Relaxed structures: Pa-3 MgTe2(110) on F-43m TiPtGe(110)

1 cell of MgTe2(110) on 3 of TiPtGe(110), with [001] along [1-1-2]; the film is strained by +3.2% and +3.2% in the plane and −1.8% along its normal. The learned potential PET-MAD placed the film on the substrate, for up to three pairs of terminations. DFT then relaxed up to 6 Å on each side of the interface, with the rest of the substrate held and the rest of the film rigid, and the same atoms of each slab alone.

The interface (33 Ge, 18 Mg, 33 Pt, 36 Te and 33 Ti atoms), relaxed in r2SCAN+rVV10:
153
Lattice="4.1981 5.937 0 -8.3962 5.937 0 0 0 57.6" pbc="T T F"
Ge -4.197 2.986 6.793
Ge 0.001 2.986 6.793
Ge -4.197 8.923 6.793
Ti -4.196 5.911 6.885
Ti 0.002 5.911 6.885
Ti -4.196 11.848 6.885
Pt -2.098 4.435 6.958
Pt 2.1 4.435 6.958
Pt -2.098 10.372 6.958
Pt -0.002 1.472 8.95
Ti -2.098 2.956 8.914
Pt -4.2 7.409 8.95
Pt -0.002 7.409 8.95
Ti -6.296 8.893 8.914
Ti -2.098 8.893 8.914
Ge -6.296 5.959 8.953
Ge -2.098 5.959 8.953
Ge 2.1 5.959 8.953
Ti 0.001 0.004 11.034
Ge -4.198 2.973 11.034
Ge 0 2.973 11.034
Pt -6.299 4.459 11.019
Pt -2.101 4.459 11.019
Pt 2.098 4.459 11.019
Ti -4.197 5.941 11.034
Ti 0.001 5.941 11.034
Ge -4.198 8.91 11.034
Pt 0 1.484 13.118
Ti -2.099 2.969 13.118
Ti 2.099 2.969 13.118
Ge -6.297 5.937 13.118
Ge -2.099 5.937 13.118
Ge 2.099 5.937 13.118
Pt -4.198 7.421 13.118
Pt 0 7.421 13.118
Ti -2.099 8.905 13.118
Ti 0 0 15.217
Ge -4.198 2.969 15.217
Ge 0 2.969 15.217
Pt -6.297 4.453 15.217
Pt -2.099 4.453 15.217
Pt 2.099 4.453 15.217
Ti -4.198 5.937 15.217
Ti 0 5.937 15.217
Ge -4.198 8.905 15.217
Pt 0 1.484 17.316
Ti -2.099 2.969 17.316
Ti 2.099 2.969 17.316
Ge -6.297 5.937 17.316
Ge -2.099 5.937 17.316
Ge 2.099 5.937 17.316
Pt -4.198 7.421 17.316
Pt 0 7.421 17.316
Ti -2.099 8.905 17.316
Ti 0 0 19.415
Ge -4.198 2.969 19.415
Ge 0 2.969 19.415
Pt -6.297 4.453 19.415
Pt -2.099 4.453 19.415
Pt 2.099 4.453 19.415
Ti -4.198 5.937 19.415
Ti 0 5.937 19.415
Ge -4.198 8.905 19.415
Pt 0 1.484 21.514
Ti -2.099 2.969 21.514
Ti 2.099 2.969 21.514
Ge -6.297 5.937 21.514
Ge -2.099 5.937 21.514
Ge 2.099 5.937 21.514
Pt -4.198 7.421 21.514
Pt 0 7.421 21.514
Ti -2.099 8.905 21.514
Ti -0.006 0.013 23.629
Ge -4.207 2.976 23.595
Ge 0.003 2.967 23.62
Pt -2.1 4.45 23.595
Pt -6.309 4.462 23.604
Pt 2.103 4.453 23.602
Ti -4.203 5.934 23.611
Ti -0.004 5.932 23.601
Ge -4.203 8.905 23.605
Ti -2.107 2.963 25.707
Ge -6.281 5.925 25.706
Ge -2.126 5.963 25.662
Ge 2.087 5.961 25.667
Pt -4.218 7.413 25.702
Pt -0.016 7.42 25.68
Ti -6.283 8.894 25.723
Ti -2.128 8.88 25.697
Pt 0.009 1.481 25.758
Ge -4.161 3.087 27.691
Pt -2.127 4.484 27.656
Pt 2.112 4.47 27.695
Pt -2.093 10.31 27.722
Ge -0.008 3.165 27.771
Ti -8.37 5.948 27.819
Ti -0.067 6.033 27.825
Ge -4.231 8.878 27.856
Ti -4.216 6.129 27.972
Te 2.036 6.611 29.453
Te -6.341 6.179 29.773
Te -2.122 6.057 29.888
Mg -2.192 8.927 30.06
Mg 2.571 3.974 30.392
Te 0.149 3.08 31.219
Te -3.975 2.84 31.567
Te -3.922 8.908 32.48
Mg -1.841 4.638 32.579
Te 3.738 5.691 32.633
Mg -6.478 7.313 32.778
Te -0.431 7.021 33.628
Te -4.532 5.314 33.843
Te -1.407 3.062 35.033
Te 1.38 3.114 35.039
Mg 2.082 6.054 35.038
Mg -2.111 9.024 35.042
Te -3.744 6.714 36.163
Te -3.741 11.166 36.359
Mg -2.107 4.574 37.485
Te 0.43 6.221 37.489
Mg -6.31 7.541 37.481
Te -0.452 8.861 37.484
Te -4.681 9.856 38.608
Te -0.48 2.433 38.805
Te -5.606 6.03 39.925
Te -2.818 6.083 39.931
Mg 2.087 6.056 39.934
Mg -2.116 9.023 39.93
Te 0.454 3.745 41.055
Te 0.457 8.197 41.251
Mg -2.112 4.573 42.373
Te 3.746 5.893 42.376
Mg -6.305 7.542 42.377
Te -3.768 9.189 42.382
Te -0.483 6.887 43.5
Te -4.678 5.401 43.697
Te -1.407 3.062 44.817
Te 1.38 3.114 44.824
Mg 2.082 6.054 44.822
Mg -2.111 9.024 44.826
Te -3.762 6.687 45.978
Te -3.757 11.14 46.076
Te 0.38 6.239 47.14
Te -0.366 8.907 47.221
Mg -6.391 7.404 47.304
Mg -2.106 4.632 47.373
Te -4.842 9.866 48.33
Te -0.46 2.566 48.803
Mg -2.318 9.016 49.207
Mg 2.066 6.035 49.358
Te -5.658 5.885 49.701
Te -2.872 6.194 49.767
Te 0.763 4 50.872

The strained slab of Pa-3 MgTe2(110) alone (18 Mg and 36 Te atoms), relaxed in r2SCAN+rVV10:
54
Lattice="4.1981 5.937 0 -8.3962 5.937 0 0 0 35.84" pbc="T T F"
Te -0.773 2.166 6.96
Te -5.606 5.908 8.057
Te -2.819 6.186 8.111
Mg 2.087 6.078 8.449
Mg -1.964 9.015 8.623
Te 0.405 3.599 9.046
Te 0.563 8.164 9.5
Mg -2.077 4.694 10.522
Mg -6.352 7.456 10.468
Te -3.891 9.13 10.629
Te 3.741 5.857 10.699
Te -0.502 6.897 11.753
Te -4.707 5.41 11.874
Te -1.449 3.045 13.023
Te 1.339 3.097 13.029
Mg 2.04 6.037 13.027
Mg -2.152 9.007 13.032
Te -3.785 6.697 14.152
Te -3.783 11.149 14.349
Mg -2.149 4.557 15.475
Te 0.388 6.204 15.479
Mg -6.351 7.524 15.471
Te -0.493 8.844 15.474
Te -4.722 9.839 16.598
Te -0.521 2.416 16.795
Te -5.647 6.013 17.915
Mg 2.046 6.039 17.924
Te -2.859 6.066 17.921
Mg -2.158 9.006 17.92
Te 0.413 3.728 19.045
Te 0.415 8.18 19.241
Mg -2.153 4.556 20.363
Te 3.705 5.876 20.366
Mg -6.347 7.525 20.367
Te -3.81 9.172 20.372
Te -0.524 6.87 21.49
Te -4.719 5.384 21.687
Te -1.449 3.045 22.807
Te 1.339 3.097 22.814
Mg 2.04 6.037 22.812
Mg -2.152 9.007 22.816
Te -3.803 6.67 23.968
Te -3.798 11.124 24.066
Te 0.338 6.222 25.13
Te -0.407 8.89 25.211
Mg -6.432 7.388 25.294
Mg -2.148 4.615 25.363
Te -4.883 9.849 26.32
Te -0.501 2.549 26.793
Mg -2.359 8.999 27.197
Mg 2.024 6.018 27.347
Te -5.699 5.868 27.691
Te -2.913 6.177 27.757
Te 0.722 3.983 28.862
